Relaxed structures from a DFT study of one triplet O2 molecule in organosilicate glass (SiCOH) with one methyl group to each Si (modelled as Si22C22O33H66)

They can include metastable forms, forms that only their symmetry keeps from distorting, and reference structures, such as a clean host or a free molecule. Many lattices were held, and may come from another functional. Learned potentials proposed many of the starting structures, and made any amorphous part.

A cell of the film with one added O2 (22 C, 66 H, 35 O and 22 Si atoms, net moment 2 μB), relaxed in r2SCAN+rVV10:
145
Lattice="11.7805 -0.0868 0.4694 -0.0951 12.0112 -0.5051 0.4679 -0.5009 11.1745" pbc="T T T"
O 1.121 5.61 -0.003
O 0.795 10.948 0.279
C 10.343 0.292 0.514
H 10.752 1.307 0.513
Si 2.653 5.631 0.572
H 7.859 9.314 0.654
Si 2.362 10.824 0.695
O 3.075 7.157 0.928
H 7.368 11.737 0.989
O 7.368 2.671 1.143
C 8.747 8.814 1.056
H 3.138 1.169 1.185
H 10.325 3.665 1.217
H 9.363 5.142 1.301
H 9.998 0.07 1.528
H 8.412 7.913 1.582
H 5.472 8.683 1.716
H 2.709 3.465 1.764
H 9.205 9.488 1.782
O 2.459 9.608 1.76
C 3.162 0.351 1.912
C 9.662 4.25 1.863
H 0.757 1.447 2.021
C 2.829 4.518 2.035
H 4.215 0.147 2.125
Si 3.127 8.188 2.2
H 6.141 0.559 2.295
H 6.447 10.9 2.262
Si 8.173 3.302 2.417
H 3.839 4.63 2.449
C 6.959 -0.149 2.457
C 4.911 8.449 2.628
C 0.178 2.027 2.742
H 0.507 3.068 2.697
H 10.255 4.59 2.719
H 2.693 0.684 2.839
H 2.112 4.74 2.829
H 6.695 5.235 2.76
H 10.909 1.909 2.913
H 1.151 7.092 3.139
H 5.353 7.548 3.07
H 11.294 9.06 3.105
O 8.63 2.013 3.326
H 5.05 9.271 3.337
C 7.008 4.38 3.373
O 9.292 11.541 3.38
C 2.09 7.472 3.556
Si 8.108 0.524 3.719
H 6.113 3.822 3.665
H 9.777 8.499 3.833
C 10.675 9.098 4.008
H 2.597 6.644 4.058
H 7.467 4.764 4.291
H 1.832 8.213 4.312
H 3.412 11.082 4.264
Si 0.307 1.372 4.448
H 4.717 0.345 4.55
Si 10.296 10.84 4.46
O 11.676 11.694 4.489
H 7.628 9.091 4.667
H 11.234 8.626 4.822
O 1.802 1.583 5.04
H 0.682 4.936 5.111
H 4.157 4.954 5.098
O 7.356 0.618 5.162
C 4.071 -0.142 5.285
H 1.417 9.852 5.434
H 6.528 10.247 5.414
H 4.613 11.399 5.534
C 7.213 9.421 5.627
O 4.144 8.534 5.67
O 11.001 2.06 5.837
O 9.589 10.934 5.939
H 5.505 5.612 6.049
H 6.632 8.589 6.027
Si 2.914 1.041 6.093
C 1.101 4.977 6.123
C 4.576 5.037 6.106
O 6.231 2.777 6.154
H 1.759 5.849 6.17
H 1.702 4.075 6.273
H 7.778 6.535 6.322
O 3.42 7.905 6.429
C 1.004 9.775 6.444
Si 7.215 1.54 6.475
O 3.653 2.375 6.642
H 3.87 5.597 6.721
H 0.977 8.724 6.737
Si 8.566 9.964 6.763
Si 4.894 3.392 6.852
H 11.748 10.036 6.867
O 8.63 2.098 6.976
Si 10.213 2.345 7.223
O 2.174 0.321 7.35
O 9.436 8.708 7.294
H 8.235 5.182 7.357
C 7.995 6.248 7.357
O 10.371 3.93 7.549
O 6.519 0.65 7.643
O 10.836 6.52 7.601
Si 1.909 10.891 7.585
Si 11.515 5.05 7.805
H 5.764 8.331 7.867
H 7.091 6.396 7.953
Si 9.421 7.237 7.983
O 3.394 10.337 7.98
O 7.992 10.765 8.066
H 10.725 0.271 8.43
O 5.151 3.532 8.448
H 1.454 7.776 8.487
C 10.836 1.342 8.622
H 11.895 1.539 8.815
H 2.786 6.633 8.751
H 7.877 3.803 8.925
C 5.388 8.424 8.888
O 1.049 11.135 8.935
Si 6.987 -0.128 8.991
H 2.326 2.457 9.149
H 4.775 7.548 9.111
Si 4.486 10.01 9.143
C 1.972 7.178 9.242
O 5.586 11.216 9.156
O 12.02 4.891 9.353
H 10.275 1.579 9.53
H 3.356 1.091 9.588
O 9.376 7.421 9.598
H 6.257 8.402 9.558
C 3.067 2.106 9.873
Si 4.536 3.212 9.92
O 7.656 0.904 10.037
C 8.144 3.751 9.982
Si 0.816 5.986 10.034
H 2.418 7.859 9.972
H 9.235 3.716 10.054
O 11.25 9.151 10.357
H 7.808 4.685 10.451
O 4.14 4.652 10.569
O 3.728 9.953 10.566
Si 11.983 10.565 10.701
H 2.572 2.057 10.85
Si 7.326 2.319 10.795
O 5.709 2.524 10.814
Si 10.334 7.89 10.833
H 9.951 -0.233 11.012
O 11.343 6.664 11.216

A cell of the film (22 C, 66 H, 33 O and 22 Si atoms), relaxed in r2SCAN+rVV10:
143
Lattice="11.7805 -0.0868 0.4694 -0.0951 12.0112 -0.5051 0.4679 -0.5009 11.1745" pbc="T T T"
O 1.073 5.558 0.01
O 0.859 10.727 0.272
C 10.479 0.207 0.535
H 10.931 1.203 0.541
Si 2.445 10.802 0.646
Si 2.541 5.673 0.716
H 7.909 9.328 0.713
H 2.767 1.226 0.924
H 5.482 8.909 0.855
H 10.208 3.609 1.141
O 2.785 7.23 1.087
C 8.791 8.796 1.081
H 7.235 11.691 1.092
O 7.195 2.712 1.203
H 9.277 5.106 1.238
H 10.125 -0.007 1.549
C 3.102 0.471 1.641
H 4.196 0.483 1.62
H 8.439 7.912 1.625
H 5.653 7.343 1.653
C 9.578 4.217 1.801
C 5.268 8.362 1.779
H 9.303 9.453 1.786
O 2.736 9.754 1.853
H 2.529 3.558 2.01
H 0.779 1.552 2.097
Si 3.448 8.307 2.126
C 6.768 11.856 2.069
C 2.689 4.619 2.222
H 6.056 0.566 2.426
Si 8.105 3.293 2.431
H 6.333 10.916 2.416
H 2.777 0.764 2.642
H 10.209 4.557 2.63
H 3.712 4.716 2.609
H 5.833 8.83 2.591
C 0.139 2.07 2.812
H 0.401 3.132 2.81
H 10.885 1.897 2.943
H 6.713 5.261 2.95
H 2 4.918 3.018
H 11.272 9.058 3.072
O 8.605 1.986 3.288
O 9.239 11.531 3.432
C 7.026 4.361 3.494
Si 8.068 0.532 3.775
H 6.126 3.818 3.799
C 3.096 7.827 3.877
H 9.794 8.467 3.858
C 10.685 9.088 3.997
H 3.583 6.88 4.134
H 2.02 7.713 4.05
H 3.397 11.238 4.142
H 7.542 4.677 4.407
H 4.631 0.568 4.479
Si 0.245 1.374 4.502
Si 10.282 10.821 4.471
O 11.658 11.686 4.485
H 3.469 8.587 4.574
H 11.284 8.634 4.793
H 7.492 8.879 4.885
H 0.524 4.985 5.044
H 4.07 4.871 5.092
C 4.043 -0.005 5.203
O 7.345 0.709 5.225
O 1.705 1.623 5.161
H 1.391 9.877 5.355
H 6.622 10.345 5.358
H 4.644 11.509 5.38
C 7.14 9.462 5.745
O 10.873 1.996 5.865
C 1.021 5.008 6.021
H 5.442 5.581 5.963
H 1.676 5.885 6.036
O 9.603 10.884 5.96
Si 2.876 1.064 6.142
H 1.637 4.108 6.104
C 4.499 5.039 6.085
O 6.163 2.801 6.323
H 6.413 8.848 6.285
H 7.686 6.562 6.356
C 1.133 9.628 6.389
Si 7.164 1.562 6.579
H 3.809 5.674 6.647
H 1.391 8.579 6.559
O 3.584 2.392 6.751
Si 8.567 9.96 6.812
Si 4.801 3.444 6.946
H 11.828 9.636 6.965
O 8.569 2.111 7.12
H 8.256 5.146 7.249
Si 10.167 2.322 7.286
C 7.968 6.196 7.35
O 9.398 8.667 7.315
O 2.215 0.234 7.375
O 10.366 3.908 7.575
Si 1.98 10.773 7.553
O 6.485 0.606 7.705
O 10.807 6.499 7.662
Si 11.511 5.033 7.793
H 5.157 7.846 7.816
O 3.475 10.227 7.919
H 7.086 6.246 7.993
Si 9.375 7.197 8.005
O 8.077 10.807 8.119
H 10.702 0.252 8.488
O 4.992 3.701 8.538
H 1.459 7.712 8.478
C 10.837 1.323 8.668
H 11.907 1.506 8.813
H 2.832 6.64 8.831
C 5.357 8.241 8.817
H 6.442 8.332 8.94
O 1.138 10.971 8.925
Si 6.995 -0.167 9.043
H 7.735 3.797 8.955
Si 4.534 9.871 9.102
H 2.162 2.804 9.217
O 5.647 11.059 9.171
O 12.098 4.837 9.306
C 1.971 7.157 9.27
H 3.054 1.314 9.543
H 5.005 7.497 9.54
H 10.32 1.576 9.598
O 9.292 7.397 9.618
C 2.864 2.327 9.908
Si 4.418 3.31 10.013
C 8.015 3.739 10.008
Si 0.812 5.937 10.021
H 2.346 7.873 10.003
O 7.579 0.884 10.12
H 9.107 3.69 10.064
O 11.25 9.063 10.323
H 7.699 4.676 10.485
O 3.775 9.827 10.527
Si 12.057 10.428 10.693
Si 7.199 2.309 10.833
O 5.577 2.476 10.795
O 4.145 4.713 10.807
Si 10.308 7.831 10.821
H 2.358 2.259 10.877
H 10.083 -0.275 11.037
O 11.292 6.573 11.156

A cell of the film with one added O2 (22 C, 66 H, 35 O and 22 Si atoms, net moment 2 μB), relaxed in r2SCAN+rVV10:
145
Lattice="11.9226 0.101 -0.072 0.0994 11.7058 -0.0318 -0.0716 -0.0326 11.9666" pbc="T T T"
O 4.612 4.73 -0.03
O 2.23 3.622 0.121
O 0.772 1.412 0.266
O 6.145 0.16 0.367
Si 4.57 0.571 0.462
O 4.443 2.178 0.46
Si 3.73 3.614 0.757
Si 10.073 10.569 0.792
O 7.017 4.633 1.079
H 3.036 8.767 1.103
O 8.466 10.606 1.087
O 10.571 0.319 1.204
H 4.625 7.99 1.192
H 8.38 2.049 1.427
H 3.16 7.017 1.354
Si 11.771 1.36 1.525
H 8.061 7.494 1.512
H 11.965 9.194 1.488
H 0.278 5.524 1.604
C 3.611 7.983 1.609
H 10.47 8.262 1.596
Si 7.291 11.609 1.583
O 11.099 2.806 1.821
C 10.907 9.249 1.771
O 4.086 11.691 1.827
C 7.842 1.514 2.215
O 9.326 4.663 2.315
Si 7.799 5.203 2.377
H 7.02 2.159 2.545
C 7.758 7.042 2.46
C 3.71 3.96 2.563
C 0.116 5.279 2.66
H 6.745 7.388 2.686
Si 10.759 4.071 2.773
H 3.338 4.967 2.776
H 10.85 9.453 2.845
O 6.409 10.877 2.761
H 1.375 11.392 2.818
C 0.835 0.671 3.035
H 4.732 3.91 2.956
H 8.532 1.389 3.057
H 3.092 3.243 3.114
H 1.072 4.954 3.079
H 11.733 6.296 3.105
H 8.418 7.421 3.248
Si 4.851 11.178 3.186
H 1.657 1.36 3.256
Si 3.653 8.299 3.428
O 7.055 4.531 3.67
O 4.12 9.845 3.708
H 1.229 8.608 3.818
H 0.201 0.61 3.925
O 4.784 7.327 4.108
H 5.138 1.689 4.205
O 10.701 3.526 4.312
H 1.771 7.002 4.341
C 2.043 8.062 4.306
C 4.68 0.752 4.536
O 9.475 10.921 4.466
H 3.644 0.966 4.822
H 11.528 7.566 5.154
Si 7.194 4.801 5.271
H 2.113 8.417 5.341
O 8.699 10.551 5.339
H 5.211 0.415 5.432
H 9.773 7.359 5.391
O 6.738 6.328 5.579
Si 5.364 7.19 5.624
H 6.266 9.455 5.631
O 8.762 4.713 5.659
Si 10.127 3.848 5.801
H 5.151 3.599 5.933
C 10.725 7.563 5.894
H 0.189 11.342 6.03
H 6.58 2.561 6.095
H 9.162 1.618 6.151
C 6.205 3.581 6.226
H 1.944 11.225 6.186
H 10.671 8.562 6.339
C 5.72 8.844 6.358
O 4.243 6.344 6.459
O 11.172 4.806 6.603
H 4.797 9.374 6.616
C 9.812 2.288 6.725
C 1.031 11.547 6.7
H 0.991 0.925 6.881
H 10.728 1.742 6.963
Si 10.994 6.309 7.217
H 6.265 3.828 7.292
H 6.344 8.75 7.253
H 3.767 1.172 7.6
H 9.305 2.517 7.669
H 2.24 4.35 7.831
Si 3.906 6.138 8.037
O 0.979 9.037 7.972
H 3.864 3.674 8.066
H 8.296 11.307 8.104
O 9.711 6.31 8.229
O 0.414 6.486 8.17
H 4.843 11.541 8.2
Si 0.839 10.623 8.282
C 3.189 4.481 8.362
C 4.224 0.76 8.506
O 2.891 7.317 8.498
Si 1.337 7.674 8.786
H 4.98 1.474 8.853
O 5.295 6.342 8.859
O 11.306 11.016 8.878
O 9.905 8.792 9.048
O 7.586 7.571 9.195
C 8.492 11.298 9.181
O 2.012 11.009 9.34
H 2.995 4.371 9.434
Si 9.187 7.357 9.354
H 5.16 9.47 9.37
H 8.494 0.631 9.547
H 6.065 3.693 9.52
Si 10.006 10.331 9.58
H 7.616 10.872 9.685
Si 2.962 0.457 9.814
H 11.159 2.887 9.757
H 0.197 4.273 9.792
Si 6.141 7.281 9.88
O 2.148 1.834 10.101
H 7.742 3.898 10.054
C 5.295 8.861 10.27
C 11.76 3.569 10.37
C 6.724 3.669 10.392
C 1.126 7.887 10.603
H 4.303 8.683 10.695
H 6.72 2.652 10.802
H 0.127 8.233 10.88
C 9.611 6.728 11.034
H 1.843 8.638 10.952
H 5.87 9.451 10.992
H 11.104 4.005 11.131
H 10.69 6.58 11.137
H 1.334 6.951 11.136
Si 1.223 2.556 11.23
H 9.121 5.77 11.234
O 6.389 6.416 11.239
O 10.239 10.256 11.184
O 3.778 11.639 11.151
Si 6.141 4.867 11.668
H 9.286 7.433 11.803

A cell of the film with one added O2 (22 C, 66 H, 35 O and 22 Si atoms, net moment 2 μB), relaxed in r2SCAN+rVV10:
145
Lattice="11.9226 0.101 -0.072 0.0994 11.7058 -0.0318 -0.0716 -0.0326 11.9666" pbc="T T T"
O 4.627 4.727 -0.033
O 2.242 3.627 0.131
O 0.755 1.435 0.245
O 6.17 0.187 0.358
Si 4.589 0.574 0.431
O 4.451 2.178 0.463
Si 3.745 3.615 0.76
Si 10.095 10.595 0.831
O 7.049 4.605 1.047
H 2.926 8.653 1.12
O 8.479 10.624 1.07
O 10.576 0.353 1.241
H 4.455 7.758 1.173
H 2.926 6.913 1.441
Si 11.778 1.402 1.523
H 8.401 2.039 1.534
H 0.184 5.607 1.469
H 8.014 7.507 1.496
C 3.463 7.847 1.634
Si 7.292 11.602 1.585
H 10.453 8.309 1.713
H 11.956 9.236 1.65
O 11.105 2.849 1.813
O 4.081 11.649 1.767
C 10.885 9.3 1.877
C 7.838 1.481 2.288
O 9.344 4.719 2.306
Si 7.799 5.206 2.351
C 7.695 7.042 2.432
C 0.134 5.345 2.532
H 7.017 2.123 2.625
C 3.744 3.945 2.568
H 6.665 7.354 2.626
Si 10.789 4.141 2.738
O 6.391 10.833 2.722
H 3.373 4.944 2.813
H 1.129 5.009 2.838
H 1.371 11.44 2.84
H 4.772 3.886 2.944
H 10.775 9.539 2.942
C 0.875 0.743 3.023
H 11.813 6.354 3.019
H 8.508 1.314 3.14
H 3.138 3.211 3.107
Si 4.826 11.121 3.131
H 1.73 1.41 3.174
H 8.315 7.441 3.243
Si 3.598 8.234 3.435
O 7.067 4.511 3.638
O 4.097 9.781 3.631
H 0.281 0.753 3.943
H 1.2 8.608 3.914
O 4.741 7.27 4.106
H 5.071 1.63 4.177
O 10.775 3.646 4.293
H 1.729 7.001 4.449
C 2.02 8.054 4.383
C 4.625 0.683 4.493
H 3.583 0.879 4.769
Si 7.188 4.765 5.242
H 11.485 7.514 5.157
H 5.152 0.345 5.392
O 1.979 4.442 5.393
H 9.736 7.296 5.416
H 2.133 8.428 5.408
O 1.882 3.23 5.531
O 8.752 4.682 5.648
O 6.719 6.286 5.559
Si 5.347 7.15 5.614
H 6.307 9.395 5.601
Si 10.141 3.854 5.777
H 5.141 3.55 5.874
C 10.689 7.523 5.905
H 9.299 1.549 5.952
H 6.571 2.508 6.011
H 0.186 11.323 6.022
C 6.195 3.525 6.168
H 1.942 11.211 6.178
H 10.63 8.533 6.322
C 5.722 8.812 6.322
O 4.239 6.318 6.478
H 4.804 9.37 6.541
C 9.858 2.233 6.601
O 11.137 4.785 6.669
C 1.028 11.538 6.688
H 0.989 0.917 6.856
H 10.791 1.741 6.883
H 6.253 3.743 7.24
H 6.313 8.722 7.239
Si 10.982 6.301 7.252
H 3.725 1.224 7.548
H 9.273 2.381 7.515
O 0.978 9.043 7.981
H 3.848 3.689 8.067
H 2.222 4.391 8.104
Si 3.926 6.157 8.066
H 4.822 11.595 8.119
O 0.425 6.488 8.166
H 8.304 11.322 8.208
O 9.72 6.326 8.288
Si 0.849 10.632 8.282
C 4.206 0.811 8.441
C 3.245 4.504 8.475
O 2.899 7.334 8.504
H 4.966 1.527 8.773
Si 1.341 7.679 8.79
O 5.328 6.409 8.852
O 11.331 11.035 8.905
O 9.945 8.81 9.097
O 7.613 7.624 9.245
O 2.037 11.027 9.318
C 8.527 11.313 9.28
Si 9.209 7.385 9.408
H 5.188 9.519 9.444
H 6.067 3.738 9.475
H 8.54 0.646 9.643
H 3.222 4.387 9.564
Si 10.051 10.345 9.636
H 11.194 2.954 9.717
Si 2.978 0.488 9.776
H 0.235 4.337 9.815
H 7.664 10.89 9.807
Si 6.162 7.317 9.908
H 7.744 3.91 10.02
O 2.155 1.853 10.095
C 6.722 3.685 10.349
C 5.311 8.886 10.328
C 11.785 3.615 10.362
C 1.136 7.882 10.609
H 6.705 2.66 10.736
H 4.313 8.699 10.736
H 0.137 8.214 10.899
H 1.848 8.641 10.953
H 11.115 4.03 11.122
C 9.629 6.753 11.087
H 1.364 6.947 11.135
H 5.88 9.456 11.07
O 3.831 11.666 11.09
Si 1.231 2.578 11.222
O 6.398 6.418 11.246
H 10.705 6.581 11.18
O 10.32 10.257 11.237
H 9.12 5.807 11.294
Si 6.154 4.862 11.65
H 9.329 7.467 11.859

A cell of the film with one added O2 (22 C, 66 H, 35 O and 22 Si atoms, net moment 2 μB), relaxed in r2SCAN+rVV10:
145
Lattice="11.9226 0.101 -0.072 0.0994 11.7058 -0.0318 -0.0716 -0.0326 11.9666" pbc="T T T"
O 0.645 1.459 0.141
O 4.594 4.753 0.095
O 2.243 3.567 0.306
O 6.21 0.204 0.518
Si 4.63 0.593 0.526
O 4.499 2.198 0.598
Si 10.04 10.572 0.843
Si 3.756 3.615 0.903
O 7.095 4.577 0.98
H 2.824 8.687 1.143
H 4.429 7.938 1.164
O 10.587 0.295 1.276
O 8.465 10.583 1.274
H 2.989 6.941 1.389
H 7.943 7.54 1.422
H 11.973 9.183 1.442
Si 11.743 1.41 1.467
H 0.306 5.527 1.492
H 10.484 8.234 1.538
C 3.433 7.914 1.623
O 11.013 2.834 1.746
C 10.917 9.218 1.734
O 4.055 11.643 1.817
Si 7.273 11.557 1.775
H 8.453 1.962 1.927
O 9.365 4.788 2.273
Si 7.807 5.225 2.288
C 7.647 7.058 2.356
C 7.82 1.381 2.602
C 0.181 5.271 2.55
H 6.609 7.339 2.559
C 3.768 3.979 2.706
Si 10.773 4.122 2.7
H 10.868 9.393 2.816
O 6.308 10.76 2.843
H 1.442 11.543 2.768
C 0.916 0.835 2.941
H 7.001 2.033 2.924
H 1.142 4.902 2.92
H 3.417 4.995 2.915
H 1.752 1.534 3.041
H 11.858 6.29 3.021
H 4.798 3.92 3.073
H 8.259 7.471 3.165
Si 4.744 11.109 3.207
H 3.154 3.28 3.282
Si 3.542 8.237 3.438
H 8.42 1.131 3.486
O 7.089 4.536 3.587
O 3.946 9.804 3.699
H 0.351 0.847 3.879
H 1.13 8.437 3.896
O 4.75 7.324 4.065
H 5.002 1.628 4.226
O 10.728 3.586 4.243
C 1.979 7.946 4.383
H 1.756 6.879 4.474
C 4.549 0.688 4.553
H 3.506 0.893 4.819
H 11.35 7.644 5.127
Si 7.215 4.804 5.189
H 2.064 8.354 5.398
H 5.069 0.36 5.459
O 6.732 6.321 5.499
H 9.627 7.441 5.525
O 8.78 4.747 5.599
Si 5.371 7.199 5.565
H 6.365 9.432 5.559
Si 10.162 3.907 5.733
H 6.61 2.541 5.942
H 5.181 3.588 5.852
C 10.622 7.636 5.941
H 9.225 1.663 6.146
C 6.241 3.556 6.124
H 0.216 11.452 6.135
C 5.775 8.851 6.279
H 1.97 11.329 6.298
O 4.257 6.382 6.433
H 10.616 8.63 6.4
O 11.206 4.88 6.519
H 4.867 9.42 6.51
C 9.878 2.358 6.686
C 1.054 11.642 6.813
H 10.806 1.832 6.92
H 1.017 1.015 7.019
H 6.323 3.756 7.198
Si 11.014 6.349 7.202
H 6.37 8.742 7.191
H 3.705 1.189 7.579
H 9.391 2.607 7.637
H 2.276 4.416 7.878
H 8.264 10.684 7.923
H 3.903 3.721 7.971
Si 3.957 6.186 8.018
O 1.059 9.107 8.01
O 0.474 6.548 8.081
H 4.784 11.536 8.125
C 3.26 4.521 8.348
O 9.793 6.255 8.285
Si 0.872 10.676 8.373
C 4.21 0.771 8.456
O 2.94 7.353 8.503
H 5.006 1.467 8.745
O 5.361 6.417 8.804
Si 1.381 7.706 8.77
H 8.489 0.451 8.879
C 8.48 11.072 8.924
O 11.326 10.991 8.97
O 7.676 7.549 9.249
O 10.043 8.695 9.185
H 3.138 4.365 9.425
Si 9.266 7.279 9.432
H 5.301 9.534 9.372
O 2.024 11.083 9.45
H 11.483 3.258 9.506
H 5.787 3.837 9.467
Si 10.003 10.276 9.592
H 7.615 10.86 9.562
Si 3.028 0.511 9.845
H 7.51 3.883 9.877
H 0.576 4.559 9.92
Si 6.196 7.304 9.879
O 2.27 1.913 10.169
C 6.506 3.705 10.28
C 5.39 8.907 10.264
C 0.075 3.7 10.378
H 6.454 2.668 10.626
C 1.145 7.846 10.592
H 4.381 8.753 10.659
O 9.478 2.123 10.798
H 0.135 8.155 10.87
H 11.238 4.173 10.999
H 1.842 8.602 10.97
H 5.962 9.468 11.012
C 9.629 6.592 11.1
H 1.375 6.901 11.097
O 3.825 0.003 11.173
Si 1.278 2.622 11.248
H 9.164 5.611 11.239
O 6.348 6.415 11.236
O 10.067 10.348 11.209
H 10.706 6.476 11.252
O 8.581 1.532 11.385
Si 6.097 4.863 11.653
H 9.245 7.253 11.882

A cell of the film with one added O2 (22 C, 66 H, 35 O and 22 Si atoms, net moment 2 μB), relaxed in r2SCAN+rVV10:
145
Lattice="11.9226 0.101 -0.072 0.0994 11.7058 -0.0318 -0.0716 -0.0326 11.9666" pbc="T T T"
O 0.774 1.471 0.226
O 1.577 10.381 0.209
O 6.155 0.477 0.473
Si 4.545 0.704 0.468
O 4.236 2.276 0.56
Si 3.576 3.757 0.662
H 3.98 8.745 0.946
Si 10.021 10.617 0.986
O 8.398 10.782 1.04
O 6.851 4.598 1.085
O 10.591 0.375 1.208
H 2.94 7.338 1.166
H 4.691 7.169 1.314
O 1.515 9.754 1.26
H 11.847 5.882 1.351
H 8.128 7.455 1.406
Si 11.76 1.465 1.481
C 3.847 7.83 1.533
O 11.054 2.914 1.677
O 4.022 11.659 1.734
Si 7.255 11.744 1.665
H 8.439 2.122 1.784
H 10.624 8.431 1.975
O 9.188 4.627 2.27
Si 7.681 5.217 2.332
C 7.728 7.056 2.342
C 10.552 9.464 2.327
C 3.498 4.269 2.426
C 11.846 5.556 2.397
C 7.884 1.517 2.507
H 3.122 5.29 2.533
H 6.732 7.479 2.494
Si 10.683 4.155 2.65
H 0.945 5.172 2.733
H 11.524 9.748 2.737
O 6.329 10.907 2.735
H 7.107 2.154 2.943
H 4.507 4.249 2.854
H 1.42 11.651 2.905
C 0.819 0.911 3.045
H 2.86 3.607 3.021
H 11.561 6.409 3.02
H 9.825 9.484 3.146
Si 4.752 11.168 3.118
H 1.592 1.663 3.236
H 8.36 7.408 3.165
H 8.581 1.235 3.305
Si 3.743 8.224 3.343
H 1.281 8.27 3.6
O 4.037 9.816 3.614
O 6.942 4.627 3.664
H 0.169 0.874 3.926
H 4.87 1.72 4.103
O 4.927 7.387 4.1
O 10.755 3.611 4.189
C 2.124 7.854 4.161
H 1.966 6.777 4.269
C 4.502 0.75 4.456
H 3.456 0.879 4.757
H 11.596 7.599 5.161
H 2.11 8.288 5.169
H 5.076 0.477 5.347
Si 7.204 4.849 5.256
H 9.842 7.355 5.36
O 8.789 4.725 5.541
O 6.816 6.378 5.637
Si 5.452 7.258 5.633
H 6.372 9.516 5.64
Si 10.153 3.863 5.68
H 9.225 1.596 5.919
C 10.78 7.563 5.887
H 6.605 2.585 5.987
H 5.185 3.644 5.963
C 6.25 3.597 6.207
H 1.747 11.111 6.239
H 11.906 11.331 6.175
O 4.3 6.42 6.43
H 10.698 8.55 6.354
C 5.801 8.917 6.359
C 9.83 2.267 6.539
O 11.178 4.786 6.543
H 4.873 9.455 6.585
H 10.753 1.744 6.799
C 0.885 11.442 6.831
H 0.866 0.821 6.991
Si 11.05 6.281 7.182
H 6.366 3.772 7.281
H 6.397 8.832 7.272
H 3.747 1.223 7.489
H 9.281 2.454 7.469
H 2.375 4.344 7.744
H 3.999 3.686 8.012
Si 3.996 6.157 8.006
O 0.506 6.399 8.093
H 4.892 11.64 8.079
O 9.796 6.306 8.229
O 0.983 8.964 8.153
C 3.309 4.481 8.3
C 4.252 0.847 8.385
Si 0.883 10.551 8.445
H 8.487 11.329 8.444
O 2.957 7.294 8.508
H 4.995 1.592 8.69
O 5.397 6.382 8.803
Si 1.39 7.547 8.83
O 7.699 7.564 9.245
O 10.044 8.73 9.226
O 11.458 10.947 9.241
O 2.183 10.975 9.319
H 3.087 4.358 9.366
Si 9.29 7.294 9.415
H 5.393 9.55 9.405
H 6.12 3.682 9.464
C 8.654 11.243 9.524
H 11.158 2.672 9.57
H 0.078 4.128 9.56
Si 3.054 0.506 9.74
Si 6.226 7.285 9.87
Si 10.146 10.222 9.876
H 8.673 0.549 9.96
O 2.157 1.828 10.039
H 7.758 10.809 9.978
H 7.757 3.804 10.129
C 11.679 3.431 10.166
C 5.401 8.877 10.268
C 6.707 3.622 10.385
H 4.361 8.722 10.568
C 1.203 7.508 10.661
H 6.627 2.604 10.784
H 10.963 3.847 10.882
H 1.304 6.477 11.024
H 0.26 7.921 11.027
O 3.85 0.06 11.087
Si 1.177 2.565 11.111
H 10.749 6.233 11.058
C 9.703 6.553 11.053
H 2.019 8.088 11.099
H 5.919 9.389 11.087
O 6.416 6.381 11.212
H 9.085 5.68 11.28
O 10.347 10.015 11.484
Si 6.084 4.842 11.616
O 4.463 4.726 11.778
O 2.041 3.707 11.909
H 9.571 7.281 11.859
